Relaxed point defects in KCuSe (P63/mmc)

Each is one defect in a periodic cell, named by the atoms that it adds and removes. Nearby atoms may have rearranged, and its site needn't be the most stable one. Unless it was free, the lattice is the bulk crystal's, which may come from another functional.

One Cu vacancy (Cu19K20Se20), relaxed in r2SCAN:
59
Lattice="-8.3132 7.1994 0 -6.2349 -3.5997 -9.6543 -6.2349 -3.5997 9.6543" pbc="T T T"
K -6.233 -3.511 -9.54
Se -8.395 -2.465 -7.241
Cu -10.411 -1.244 -7.241
Se -10.369 1.161 -7.241
Cu -12.424 2.39 -7.241
K -6.233 -3.511 -4.941
K -8.229 -0.055 -4.943
K -10.4 -3.606 -4.834
K -12.459 0.004 -4.835
K -10.374 3.589 -4.846
Cu -10.393 -5.997 -2.397
Se -12.474 -4.802 -2.407
Se -8.315 -4.797 -2.413
Cu -12.468 -2.402 -2.405
Cu -8.32 -2.404 -2.416
Cu -4.158 -2.397 -2.43
Se -14.545 -1.201 -2.408
Se -10.39 -1.203 -2.417
Se -6.239 -1.202 -2.42
Se -2.08 -1.198 -2.414
Cu -14.548 1.208 -2.428
Cu -10.385 1.196 -2.432
Cu -6.233 1.198 -2.422
Se -12.469 2.403 -2.433
Se -8.31 2.399 -2.419
Cu -8.313 4.808 -2.399
K -6.251 -3.604 -0.007
K -16.609 -0.01 0.019
K -12.467 0.01 0.004
K -8.328 -0.003 -0.006
K -4.165 -0.007 0.007
K -10.39 3.615 -0.007
K -6.224 3.604 0.008
K -14.464 -3.655 0.115
K -10.469 -3.643 0.11
Se -8.323 -2.39 2.414
Se -12.462 -2.3 2.414
Cu -14.539 -1.176 2.414
Cu -10.4 -1.158 2.414
Cu -6.246 -1.205 2.414
Se -18.622 1.153 2.414
Se -14.535 1.223 2.414
Se -10.375 1.239 2.414
Se -6.273 1.192 2.414
Cu -16.615 2.393 2.414
Cu -12.466 2.391 2.414
Cu -8.313 2.426 2.414
Se -12.496 4.773 2.414
Se -8.307 4.81 2.414
Cu -10.424 5.979 2.414
K -10.469 -3.643 4.717
K -6.251 -3.604 4.834
K -12.467 0.01 4.823
K -8.328 -0.003 4.833
K -10.39 3.615 4.834
Cu -8.32 -2.404 7.243
Se -10.39 -1.203 7.244
Cu -10.385 1.196 7.259
Se -12.469 2.403 7.261
